Relaxed structures from a DFT study of the coincidence interface of B20 CoSi(001) with O-terminated α-quartz SiO2(0001)

They can include metastable forms and reference structures, such as a clean host or a free molecule. Learned potentials proposed many of the starting structures, and made any amorphous part.

A slab (Co63O84Si98), relaxed in r2SCAN with the first 21 atoms held:
245
Lattice="8.7644 0 0 -4.3822 17.5288 0 0 0 31.2705" pbc="T T F"
Si 2.687 0.534 24.104
Si 7.07 3.038 24.104
Si 2.687 5.542 24.104
Si -1.695 8.046 24.104
Si 2.687 10.55 24.104
Si -1.695 13.054 24.104
Si 2.687 15.558 24.104
O 2.443 2.021 24.743
O 6.825 4.525 24.743
O 2.443 7.029 24.743
O -1.939 9.533 24.743
O 2.443 12.037 24.743
O -1.939 14.541 24.743
O 2.443 17.045 24.743
O 7.586 2.021 25.271
O 3.204 4.525 25.271
O -1.179 7.029 25.271
O 3.204 9.533 25.271
O -1.179 12.037 25.271
O 3.204 14.541 25.271
O -1.179 17.045 25.271
Si 3.163 3.34 6.833
Si 7.54 3.347 6.818
Si -1.225 16.465 6.842
Si 3.152 16.463 6.826
Co 2.355 1.15 6.879
Co 6.73 1.15 6.858
Co 2.357 5.548 6.901
Co 6.732 5.552 6.888
Si -1.225 7.734 6.862
Si 3.162 7.733 6.87
Co -2.041 9.921 6.928
Co 2.346 9.921 6.932
Si -1.228 12.094 6.886
Si 3.156 12.087 6.878
Co -2.037 14.28 6.909
Co 2.343 14.278 6.906
Si 0.164 1.216 7.426
Si 4.546 1.213 7.444
Si 0.166 5.61 7.451
Si 4.55 5.612 7.471
Si 0.156 9.979 7.478
Si 4.539 9.981 7.502
Si 0.156 14.346 7.478
Si 4.541 14.349 7.475
Co 1.012 3.374 7.658
Co 5.387 3.378 7.667
Co 1.007 7.756 7.708
Co 5.387 7.76 7.717
Co 1.001 12.12 7.724
Co 5.382 12.124 7.732
Co -3.378 16.506 7.662
Co 1.001 16.504 7.674
Si 6.757 2.057 8.932
Co 7.639 4.285 8.945
Co 3.25 17.424 8.927
Si 2.377 2.047 8.96
Co 3.263 4.279 8.961
Si 2.382 6.438 8.993
Si 6.758 6.441 8.983
Co -1.12 8.664 8.994
Co 3.251 8.664 9.008
Si -2.019 10.818 9.021
Si 2.378 10.81 9.032
Co -1.126 13.038 9.01
Co 3.259 13.029 8.994
Si -2.017 15.195 8.984
Si 2.369 15.19 8.977
Co -1.128 17.417 8.957
Co 0.121 2.12 9.795
Co 4.51 2.11 9.833
Si 5.392 4.247 9.79
Si 1.01 4.259 9.763
Si 1.003 8.63 9.826
Si 5.375 8.635 9.833
Si 0.995 13.004 9.826
Co 4.503 15.248 9.838
Si -3.386 17.413 9.757
Si 0.991 17.397 9.772
Co 0.124 6.497 9.856
Co 4.508 6.481 9.882
Co 0.111 10.873 9.883
Co 4.511 10.856 9.937
Si 5.373 13.004 9.854
Co 0.109 15.264 9.857
Co 2.345 1.177 11.096
Co 6.675 1.218 11.056
Co 2.312 5.558 11.122
Co 6.698 5.564 11.114
Co -2.072 9.943 11.127
Co -2.066 14.338 11.113
Co 2.287 14.333 11.109
Si 3.181 16.578 11.142
Si 3.232 3.413 11.177
Si 7.58 3.428 11.154
Si -1.192 7.813 11.225
Si 3.198 7.808 11.214
Co 2.265 9.938 11.18
Si 3.194 12.163 11.209
Si -1.206 12.156 11.29
Si -1.216 16.539 11.27
Si 0.182 1.253 11.926
Si 4.594 1.256 12.042
Co 1.103 3.41 11.993
Si 0.191 5.624 11.991
Co 5.439 7.793 12.03
Si 0.121 10.018 12.029
Si 0.155 14.423 12.016
Co 1.061 16.539 11.987
Co -3.397 16.611 11.962
Co 5.446 3.357 12.08
Si 4.627 5.615 12.057
Co 1.039 7.715 12.106
Co 1.06 12.149 12.082
Co 5.455 12.164 12.093
Si 4.64 14.492 12.085
Si 4.742 9.996 12.303
Co -1.072 4.318 13.2
Co 3.214 4.324 13.245
Co 3.266 13.15 13.176
Co 3.122 17.495 13.179
Co 3.199 8.605 13.266
Co -1.071 13.126 13.311
Co -1.055 17.496 13.326
Si 2.403 2.019 13.386
Si 6.826 2.135 13.368
Si 6.735 6.473 13.379
Co -1.064 8.656 13.359
Si 2.318 6.394 13.471
Si 2.364 10.792 13.491
Co -2.273 15.21 13.55
Si 2.412 15.264 13.48
Co 0.19 2.126 13.961
Co 0.157 10.956 14.085
Si 5.426 13.301 14.135
Co 0.226 15.366 14.07
Si 1.122 4.253 14.226
Co 4.466 6.582 14.176
Si 1.07 8.744 14.215
Co 4.385 11.131 14.222
Si -3.476 17.412 14.159
Co 0.107 6.366 14.325
Si 1.129 13.118 14.296
Si 1.118 17.43 14.338
Si 4.439 4.007 14.956
Si -1.707 9.879 15.031
Si -1.658 15.349 15.52
O 4.789 12.692 15.613
O 5.201 5.286 15.688
O 4.392 7.668 15.667
O -3.89 17.302 15.745
O 1.223 3.702 15.795
O 1.312 8.518 15.836
O 5.668 10.402 15.753
O 5.621 0.502 15.87
O 4.354 2.767 15.949
O 1.497 13.16 15.936
O -0.368 5.713 15.955
O -0.547 10.335 16.144
O -0.126 15.14 16.063
Si 4.755 6.563 16.781
Si 5.031 11.563 16.804
Si 4.843 1.516 16.889
Si 0.249 4.509 16.868
O -2.504 15.454 16.87
Si 0.429 9.268 16.985
Si 0.639 14.004 17.024
Si -3.707 16.533 17.157
O -0.804 3.41 17.416
O 3.745 10.845 17.407
O 3.587 0.703 17.471
O 3.563 5.805 17.532
O 3.761 15.711 17.566
O -0.515 8.185 17.667
O -0.477 13.067 17.656
O 5.842 7.17 17.79
O -2.886 12.261 17.934
O 5.748 2.171 18.027
O 1.323 10.116 17.981
O 1.113 5.082 18.093
O 1.419 14.836 18.118
O 1.156 0.054 18.255
Si 7.038 2.93 18.676
Si -1.73 7.837 18.691
Si 2.716 10.579 18.669
Si 2.636 0.479 18.791
Si 2.51 5.564 18.755
Si -1.626 12.854 18.784
Si 2.73 15.491 18.809
O -2.113 9.237 19.403
O 2.482 11.989 19.384
O 2.403 16.916 19.445
O 2.503 1.879 19.521
O 6.656 4.262 19.484
O 2.318 6.984 19.461
O -1.961 14.249 19.487
O 7.722 1.846 19.642
O 3.085 4.425 19.725
O -1.243 6.741 19.732
O 3.234 9.423 19.655
O -1.171 16.785 19.654
O -1.185 11.701 19.781
O 3.316 14.435 19.856
Si 7.318 0.519 20.505
Si 7.222 5.37 20.547
Si 2.941 8.054 20.518
Si -1.538 10.302 20.526
Si -1.473 15.432 20.518
Si 2.911 3.046 20.574
Si 2.969 13.011 20.568
O 4.343 7.52 21.099
O -0.127 9.834 21.123
O 8.671 0.014 21.198
O 4.316 2.659 21.234
O -0.125 4.944 21.165
O 4.347 12.465 21.173
O -0.071 15.001 21.167
O 6.097 0.773 21.508
O -2.675 15.666 21.545
O 1.717 3.147 21.627
O 6.066 5.599 21.623
O 6.074 10.528 21.608
O 1.749 13.153 21.594
O 1.835 8.23 21.654
Si 4.969 1.624 22.319
Si 0.585 4.058 22.342
Si 4.971 6.586 22.301
Si 5 11.513 22.333
Si 0.613 14.066 22.327
Si -3.785 16.576 22.319
Si 0.62 9.05 22.351
O 3.809 0.658 22.881
O -0.568 3.097 22.914
O 3.786 5.674 22.885
O 3.81 10.605 22.906
O -0.554 13.132 22.911
O 3.824 15.629 22.908
O -0.509 8.084 22.957
O 5.694 2.491 23.447
O 1.308 5.008 23.408
O 5.715 7.525 23.363
O 1.294 10.059 23.398
O -3.032 12.461 23.39
O 1.327 15.015 23.397
O -3.045 17.492 23.401

A slab (Co65O84Si100), relaxed in r2SCAN with the first 21 atoms held:
249
Lattice="8.7644 0 0 -4.3822 17.5288 0 0 0 31.2705" pbc="T T F"
Si 2.687 0.534 24.104
Si 7.07 3.038 24.104
Si 2.687 5.542 24.104
Si -1.695 8.046 24.104
Si 2.687 10.55 24.104
Si -1.695 13.054 24.104
Si 2.687 15.558 24.104
O 2.443 2.021 24.743
O 6.825 4.525 24.743
O 2.443 7.029 24.743
O -1.939 9.533 24.743
O 2.443 12.037 24.743
O -1.939 14.541 24.743
O 2.443 17.045 24.743
O 7.586 2.021 25.271
O 3.204 4.525 25.271
O -1.179 7.029 25.271
O 3.204 9.533 25.271
O -1.179 12.037 25.271
O 3.204 14.541 25.271
O -1.179 17.045 25.271
Si 7.388 2.96 6.648
Co 2.197 0.765 6.711
Co 6.574 0.771 6.696
Si 3.009 2.948 6.659
Co 2.21 5.158 6.704
Co 6.587 5.166 6.702
Si 3.021 7.346 6.663
Si -1.365 7.352 6.664
Co 2.214 9.549 6.72
Co -2.173 9.551 6.724
Si -1.365 11.728 6.687
Si 3.019 11.726 6.676
Co -2.179 13.917 6.731
Co 2.202 13.918 6.723
Si -1.373 16.096 6.678
Si 3.008 16.096 6.659
Si 0.009 0.832 7.259
Si 4.388 0.827 7.275
Si 0.021 5.226 7.266
Si 4.403 5.231 7.279
Si 0.024 9.608 7.281
Si 4.406 9.611 7.292
Si 0.014 13.978 7.291
Si 4.399 13.98 7.292
Co 0.857 2.988 7.484
Co 5.233 2.993 7.491
Co 0.868 7.377 7.494
Co 5.248 7.382 7.508
Co 0.865 11.756 7.521
Co 5.248 11.754 7.532
Co -3.525 16.128 7.507
Co 0.854 16.127 7.507
Si 2.209 1.662 8.796
Si 6.596 1.68 8.772
Co 3.113 3.899 8.771
Co 7.49 3.911 8.766
Si 2.233 6.056 8.792
Si 6.609 6.062 8.795
Co -1.276 8.293 8.787
Co 3.116 8.285 8.789
Si -2.154 10.444 8.824
Si 2.242 10.441 8.813
Co -1.268 12.672 8.812
Co 3.116 12.664 8.799
Si -2.154 14.823 8.822
Si 2.228 14.821 8.806
Co -1.284 17.036 8.8
Co 3.11 17.049 8.767
Co -0.041 1.737 9.639
Si 0.858 3.877 9.584
Si 5.24 3.878 9.603
Si 0.866 8.265 9.593
Si 5.248 8.273 9.621
Si 0.862 12.639 9.626
Si 5.235 12.64 9.647
Si -3.531 17.016 9.617
Si 0.842 17.012 9.599
Co 4.333 1.722 9.654
Co -0.024 6.119 9.658
Co 4.368 6.111 9.671
Co -0.02 10.492 9.675
Co 4.376 10.483 9.706
Co -0.037 14.891 9.705
Co 4.364 14.869 9.677
Co 2.175 0.785 10.948
Co 6.513 0.82 10.886
Co 2.157 5.187 10.927
Co 6.554 5.212 10.948
Co 2.164 13.955 10.931
Si 3.066 3.045 11.005
Si 7.426 3.062 10.996
Si 3.06 7.415 10.992
Si -1.33 7.455 11.012
Co -2.176 9.591 10.99
Co 2.17 9.569 10.951
Si -1.297 11.835 11.036
Si 3.066 11.805 11.006
Co -2.196 13.94 10.95
Si 3.048 16.193 10.988
Si -1.349 16.153 11.181
Si 0.002 0.847 11.752
Si 4.387 0.818 11.815
Co 0.938 3.018 11.819
Co 5.289 3.052 11.801
Si 0.046 5.253 11.817
Co 0.904 7.351 11.805
Co 5.299 7.438 11.821
Si 0.044 9.631 11.818
Co 0.922 16.182 11.82
Si 4.459 5.29 11.874
Si 4.473 9.613 11.928
Co 0.936 11.779 11.863
Co 5.31 11.794 11.925
Si 0.052 14.055 11.88
Si 4.515 14.085 11.924
Co -3.521 16.198 11.861
Co 3.081 3.982 13.048
Co 3.139 12.736 13.027
Co 2.983 17.094 13.03
Co 7.56 3.964 13.078
Co 3.036 8.292 13.094
Si 6.554 1.722 13.196
Si 6.587 6.19 13.185
Si -2.108 10.555 13.19
Co -1.165 12.689 13.151
Si 2.17 1.633 13.279
Si 2.192 6.039 13.328
Co -1.308 8.417 13.266
Si 2.238 10.49 13.26
Si 2.367 14.86 13.264
Co -1.334 17.025 13.34
Co -2.371 14.685 13.417
Co -0.048 1.787 13.751
Co 4.314 1.839 13.763
Si 0.885 8.246 13.845
Co 0.241 15.072 13.904
Co 4.388 6.127 14.046
Co 0.111 10.564 13.952
Si -3.646 17.147 14.02
Si 0.941 3.882 14.079
Co 0.009 6.126 14.062
Co 4.268 10.455 14.063
Si 5.223 12.854 14.067
Si 1.06 12.772 14.186
Si 0.914 17.369 14.303
Si 4.892 3.858 14.509
Co 6.643 5.141 15.059
Si 3.456 8.561 15.252
Si -1.536 9.439 15.291
Si -1.602 15.398 15.276
O 4.884 11.928 15.453
O -4.061 17.17 15.61
O 4.542 2.644 15.658
O 1.266 3.666 15.687
O 4.462 7.327 15.74
O 1.407 12.909 15.824
O 5.611 0.238 15.901
O -0.444 5.569 15.871
O -0.043 9.925 15.899
O -0.1 14.971 15.86
O 2.141 8.483 16.272
O -2.506 10.025 16.448
O 5.785 5.174 16.656
O -2.373 15.581 16.674
Si 4.944 1.47 16.774
Si 0.367 4.466 16.808
Si 5.25 11.232 16.912
Si 0.659 13.898 16.884
Si -3.651 16.526 17.046
Si 5.031 6.496 17.108
Si 0.861 9.141 17.059
O 3.632 0.84 17.445
O -0.585 3.369 17.492
O 3.944 10.568 17.56
O -0.45 13.056 17.65
O 3.938 15.613 17.598
O -0.194 8.112 17.69
O 5.873 2.203 17.841
O 5.979 7.579 17.816
O 1.282 5.206 17.89
O 3.734 6.1 17.916
O -2.9 12.344 17.873
O 1.549 14.764 17.877
O 1.195 0.132 18.066
O 1.402 10.22 18.083
Si 7.098 2.933 18.63
Si 2.636 0.546 18.707
Si -1.482 7.933 18.714
Si -1.641 12.93 18.742
Si 2.764 15.461 18.71
Si 2.834 10.552 18.777
Si 2.511 5.64 18.855
O 2.392 16.904 19.304
O 6.69 4.259 19.444
O -1.784 9.337 19.427
O 2.664 12.008 19.385
O -1.98 14.356 19.379
O 2.427 1.907 19.496
O 7.679 1.826 19.635
O -1.196 16.854 19.598
O -1.175 6.729 19.703
O 2.117 6.975 19.653
O 2.994 4.434 19.784
O 3.215 9.386 19.797
O -1.21 11.86 19.837
O 3.255 14.485 19.876
Si 7.276 0.466 20.436
Si 7.257 5.358 20.514
Si -1.483 15.492 20.457
Si 2.878 3.023 20.582
Si 2.885 8.024 20.639
Si -1.442 10.442 20.582
Si 2.988 13.058 20.593
O -0.097 4.903 21.133
O 4.304 7.453 21.129
O -0.092 15.022 21.118
O 4.304 2.616 21.191
O 4.238 17.492 21.152
O -0.046 10.044 21.254
O 4.358 12.569 21.26
O 6.051 0.696 21.447
O -2.671 15.693 21.51
O 6.103 5.602 21.592
O 6.062 10.564 21.569
O 1.707 13.143 21.554
O 1.729 3.096 21.686
O 1.839 8.279 21.809
Si 4.974 1.593 22.282
Si 0.598 4.047 22.344
Si 4.991 6.543 22.311
Si 4.993 11.525 22.343
Si 0.592 14.089 22.287
Si -3.791 16.583 22.294
Si 0.606 9.119 22.43
O 3.817 0.651 22.89
O -0.557 3.108 22.931
O 3.822 5.621 22.913
O -0.551 8.126 22.924
O 3.782 10.607 22.876
O -0.577 13.165 22.892
O 3.845 15.629 22.926
O 5.727 2.468 23.389
O 1.312 5.031 23.388
O 5.719 7.499 23.37
O -3.032 12.416 23.441
O 1.339 15.021 23.355
O -3.043 17.514 23.365
O 1.244 10.078 23.533

A slab (Co65O84Si100), relaxed in r2SCAN with the first 21 atoms held:
249
Lattice="8.7644 0 0 -4.3822 17.5288 0 0 0 31.2705" pbc="T T F"
Si 2.687 0.534 24.104
Si 7.07 3.038 24.104
Si 2.687 5.542 24.104
Si -1.695 8.046 24.104
Si 2.687 10.55 24.104
Si -1.695 13.054 24.104
Si 2.687 15.558 24.104
O 2.443 2.021 24.743
O 6.825 4.525 24.743
O 2.443 7.029 24.743
O -1.939 9.533 24.743
O 2.443 12.037 24.743
O -1.939 14.541 24.743
O 2.443 17.045 24.743
O 7.586 2.021 25.271
O 3.204 4.525 25.271
O -1.179 7.029 25.271
O 3.204 9.533 25.271
O -1.179 12.037 25.271
O 3.204 14.541 25.271
O -1.179 17.045 25.271
Co 2.281 0.654 6.709
Co 6.66 0.658 6.697
Si 3.088 2.847 6.684
Si 7.47 2.853 6.676
Si -1.284 7.223 6.742
Si 3.099 7.222 6.742
Si -1.282 11.573 6.712
Si 3.099 11.573 6.708
Co -2.095 13.771 6.727
Co 2.285 13.772 6.721
Si -1.29 15.964 6.659
Si 3.087 15.964 6.651
Co 2.285 5.051 6.765
Co 6.665 5.054 6.763
Co -2.093 9.4 6.785
Co 2.288 9.4 6.781
Si 0.091 0.72 7.261
Si 4.476 0.716 7.273
Si 0.097 5.111 7.326
Si 4.479 5.111 7.333
Si 0.101 9.463 7.348
Si 0.1 13.839 7.294
Si 4.481 13.837 7.294
Si 4.483 9.465 7.352
Co 0.935 2.88 7.517
Co 5.317 2.882 7.512
Co -3.445 16.004 7.476
Co 0.938 16 7.489
Co 0.944 7.248 7.586
Co 5.326 7.249 7.592
Co 0.945 11.607 7.553
Co 5.332 11.61 7.555
Si 2.294 1.548 8.794
Si 6.678 1.554 8.786
Co 3.179 3.776 8.816
Co 7.566 3.784 8.81
Co -1.18 12.536 8.823
Co 3.186 12.528 8.818
Si -2.08 14.69 8.797
Si 2.302 14.681 8.8
Co -1.2 16.915 8.776
Co 3.171 16.922 8.756
Si 2.315 5.934 8.872
Si 6.693 5.937 8.871
Co -1.182 8.157 8.876
Co 3.2 8.153 8.875
Si -2.065 10.308 8.869
Si 2.314 10.302 8.865
Co 4.426 1.597 9.647
Si 0.932 3.755 9.636
Si 5.321 3.76 9.623
Si 5.313 12.518 9.649
Co 4.435 14.728 9.644
Si -3.463 16.903 9.56
Si 0.93 16.893 9.584
Co 0.039 1.618 9.65
Co 0.056 5.993 9.748
Si 0.951 8.118 9.703
Si 5.327 8.124 9.714
Co 4.453 10.359 9.737
Si 0.948 12.5 9.655
Co 0.059 14.746 9.668
Co 4.443 5.982 9.751
Co 0.066 10.361 9.751
Co 2.228 0.678 10.922
Co 6.624 0.682 10.923
Co -2.119 13.838 10.938
Si 3.12 2.915 11.026
Si 7.514 2.933 11.038
Co 2.213 5.056 11.003
Co 6.651 5.064 11.013
Co 2.248 9.448 11.017
Co -2.105 9.459 11.026
Si 3.126 11.68 11.034
Co 2.243 13.826 10.963
Si -1.274 16.032 11.023
Si 3.125 16.051 10.971
Si -1.232 7.311 11.118
Si 3.147 7.283 11.112
Si -1.212 11.735 11.059
Co -3.452 16.062 11.731
Si 0.072 0.718 11.759
Si 4.476 0.755 11.78
Co 5.354 2.883 11.775
Co 1.006 16.043 11.81
Co 0.984 2.865 11.891
Si 0.109 5.109 11.915
Si 4.535 5.077 11.905
Si 0.162 9.501 11.934
Si 4.525 9.562 11.932
Co 1.011 11.629 11.936
Co 5.396 11.702 11.882
Si 0.108 13.925 11.855
Si 4.591 13.934 11.919
Co 1.009 7.236 11.99
Co 5.406 7.314 11.977
Co 3.123 3.761 13.1
Co 3.207 8.218 13.14
Si -1.964 10.46 13.134
Co 3.18 12.606 13.065
Co 3.102 16.938 13.144
Co -1.22 16.96 13.065
Si 6.62 1.643 13.187
Co 7.54 3.754 13.198
Co -1.128 8.176 13.235
Co -1.126 12.643 13.166
Si 2.284 1.53 13.276
Si 6.705 5.895 13.277
Si 2.332 14.706 13.289
Si 2.288 5.886 13.404
Si 2.387 10.376 13.463
Co -2.414 14.667 13.453
Si -3.389 16.885 13.785
Co -0.008 1.504 13.912
Co 4.444 1.574 13.931
Co 4.443 5.955 13.946
Co 0.163 14.881 13.899
Si 0.925 17.017 13.889
Si 0.968 3.776 14.09
Co 0.082 5.959 14.139
Co 0.134 10.468 14.083
Co 4.646 10.563 14.089
Si 1.05 8.217 14.2
Si 5.326 8.173 14.228
Si 1.088 12.636 14.243
Si 5.043 12.985 14.265
Si 5.528 4.158 14.891
Co -2.065 9.737 15.121
Si 7.606 0.188 15.309
Si -1.681 15.052 15.377
O 4.973 2.639 15.527
O 4.914 7.167 15.53
O 1.236 3.368 15.668
O 1.413 8.231 15.807
O -0.1 5.567 15.901
O -0.374 10.128 15.917
O 1.475 12.847 15.856
O 4.703 13.05 15.882
O -0.139 14.804 15.908
O 5.282 10.533 15.983
O 4.212 16.752 16.145
O 5.958 4.924 16.297
O 6.474 0.665 16.377
O -2.379 15.488 16.733
Si 0.49 4.347 16.795
Si 5.269 1.658 16.871
Si 5.284 6.291 16.896
Si 0.634 9.214 16.863
Si 5.073 11.845 16.943
Si 0.893 13.942 16.907
O 3.995 0.794 17.351
Si -3.557 16.395 17.373
O -0.557 3.357 17.526
O 1.961 14.99 17.495
O 3.936 5.853 17.615
O 1.678 10.166 17.618
O -2.362 12.392 17.647
O 6.183 7.272 17.775
O 1.491 0.218 17.895
O 1.517 4.919 17.878
O -0.192 8.307 17.878
O 5.743 2.611 18.046
O 3.945 11.435 17.988
O 0.052 13.245 18.055
O 4.393 15.522 18.41
Si 2.92 0.569 18.601
Si 7.147 3.083 18.727
Si 2.763 5.539 18.695
Si 2.752 10.622 18.748
Si -1.5 7.977 18.768
Si -1.368 12.964 18.794
Si 2.826 15.428 18.829
O 2.709 1.945 19.366
O 2.363 6.918 19.397
O -2.034 9.373 19.373
O -1.876 14.351 19.42
O 2.387 16.888 19.353
O 6.857 4.462 19.474
O -1.057 16.849 19.537
O 3.269 9.346 19.573
O 7.623 1.863 19.659
O 2.122 11.714 19.734
O 3.262 4.463 19.773
O -1.128 6.939 19.915
O -1.169 11.834 19.885
O 2.758 14.264 19.892
Si 7.264 0.486 20.46
Si 2.988 3.055 20.528
Si 2.935 8.013 20.46
Si -1.531 10.407 20.549
Si -1.406 15.526 20.459
Si 7.326 5.518 20.624
Si 2.738 12.867 20.701
O 4.323 7.505 21.104
O 8.626 0.001 21.152
O -0.05 5.023 21.236
O -0.155 9.897 21.183
O 4.234 12.498 21.175
O -0.035 15.053 21.162
O 4.337 2.641 21.275
O 6.049 0.685 21.482
O 1.707 3.121 21.496
O -2.632 15.778 21.462
O 6.108 5.639 21.649
O 1.79 8.226 21.558
O 6.029 10.591 21.581
O 1.69 13.07 21.878
Si 4.978 1.577 22.325
Si 0.623 4.017 22.322
Si 4.973 6.599 22.307
Si 0.617 9.041 22.334
Si 4.96 11.565 22.318
Si -3.785 16.602 22.283
Si 0.572 14.126 22.376
O 3.811 0.626 22.889
O -0.558 3.091 22.904
O 3.804 5.672 22.902
O 3.802 10.622 22.907
O -0.629 13.204 22.889
O 3.836 15.642 22.901
O -0.506 8.07 22.957
O 5.722 2.436 23.446
O 1.356 4.917 23.421
O 5.701 7.55 23.373
O 1.314 10.007 23.407
O -3.055 12.489 23.39
O 1.283 15.091 23.434
O -3.053 17.515 23.379
